Relaxed surfaces of Fe2Ni11O14 (Pmma)

Miller indices refer to the conventional cell with roughly a = 5.9 Å, b = 3.0 Å, c = 29.3 Å. A slab's termination, or an adsorbate's site, needn't be the most stable one. Unless it was free, the lattice is the bulk crystal's, which may come from another functional.

A (001) slab (4 Fe, 22 Ni and 28 O atoms), relaxed in r2SCAN with the first 38 atoms held:
54
Lattice="2.9626 0 0 0 5.8711 0 0 0 41.2205" pbc="T T F"
O 1.481 3.01 11.246
O 1.481 5.74 11.244
O 0 4.407 13.212
Ni 1.481 0.07 13.29
Ni 1.481 2.892 13.287
O 0 1.473 13.393
Ni 0 1.48 15.39
O 1.481 2.966 15.367
Ni 0 4.415 15.36
O 1.481 5.865 15.369
Ni 1.481 0.018 17.448
Ni 1.481 2.958 17.448
O 0 4.424 17.443
O 0 1.489 17.459
O 1.481 0.027 19.528
Ni 0 1.497 19.53
O 1.481 2.966 19.528
Ni 0 4.432 19.527
Ni 1.481 0.037 21.607
O 0 1.505 21.608
Ni 1.481 2.973 21.607
O 0 4.441 21.606
O 1.481 0.045 23.686
Ni 0 1.513 23.686
O 1.481 2.981 23.686
Ni 0 4.449 23.685
Ni 1.481 0.054 25.765
O 0 1.521 25.765
Ni 1.481 2.989 25.765
O 0 4.457 25.764
O 1.481 0.063 27.844
Ni 0 1.53 27.844
O 1.481 2.996 27.844
Ni 0 4.465 27.842
Ni 1.481 0.073 29.923
O 0 1.538 29.927
Ni 1.481 3.002 29.923
O 0 4.473 29.915
O 1.481 0.129 7.072
O 1.481 2.743 7.071
Fe 0 1.436 7.296
Fe 1.481 4.371 7.958
O 0 1.438 9.168
O 0 4.372 9.152
Fe 1.481 1.447 10.3
Fe 0 4.383 11.087
O 1.481 0.076 31.996
Ni 0 1.547 32.012
O 1.481 3.013 31.996
Ni 0 4.483 32.007
Ni 1.481 0.1 34.046
Ni 1.481 3.036 34.046
O 0 1.563 34.06
O 0 4.499 34.057

A (001) slab (4 Fe, 22 Ni and 28 O atoms), relaxed in r2SCAN with the first 38 atoms held:
54
Lattice="2.9626 0 0 0 5.8711 0 0 0 41.2228" pbc="T T F"
O 0 1.408 11.317
Ni 1.481 2.878 11.306
O 0 4.343 11.301
Ni 1.481 5.809 11.306
Ni 0 1.416 13.388
O 1.481 2.886 13.386
Ni 0 4.352 13.385
O 1.481 5.818 13.386
O 0 1.425 15.465
Ni 1.481 2.893 15.465
O 0 4.36 15.464
Ni 1.481 5.828 15.465
Ni 0 1.433 17.544
O 1.481 2.901 17.544
Ni 0 4.368 17.543
O 1.481 5.836 17.544
O 0 1.441 19.623
Ni 1.481 2.909 19.622
O 0 4.377 19.622
Ni 1.481 5.845 19.623
Ni 0 1.449 21.702
O 1.481 2.916 21.702
Ni 0 4.385 21.7
O 1.481 5.854 21.702
O 0 1.458 23.785
Ni 1.481 2.922 23.781
O 0 4.393 23.773
Ni 1.481 5.864 23.781
Ni 0 4.403 25.838
O 1.481 0.018 25.862
Ni 0 1.467 25.875
O 1.481 2.914 25.863
O 0 4.41 27.836
Ni 1.481 3.005 27.935
Ni 1.481 5.824 27.941
O 0 1.472 28.008
O 1.481 0.076 29.977
O 1.481 2.803 29.978
O 0 1.383 7.172
Ni 1.481 2.847 7.183
O 0 4.319 7.169
Ni 1.481 5.783 7.183
Ni 0 1.399 9.222
O 1.481 2.868 9.233
Ni 0 4.335 9.217
O 1.481 5.806 9.233
Fe 0 1.447 30.135
Fe 1.481 4.382 30.923
O 0 1.438 32.077
O 0 4.374 32.054
Fe 1.481 1.437 33.269
Fe 0 4.373 33.928
O 1.481 3.067 34.154
O 1.481 5.679 34.154
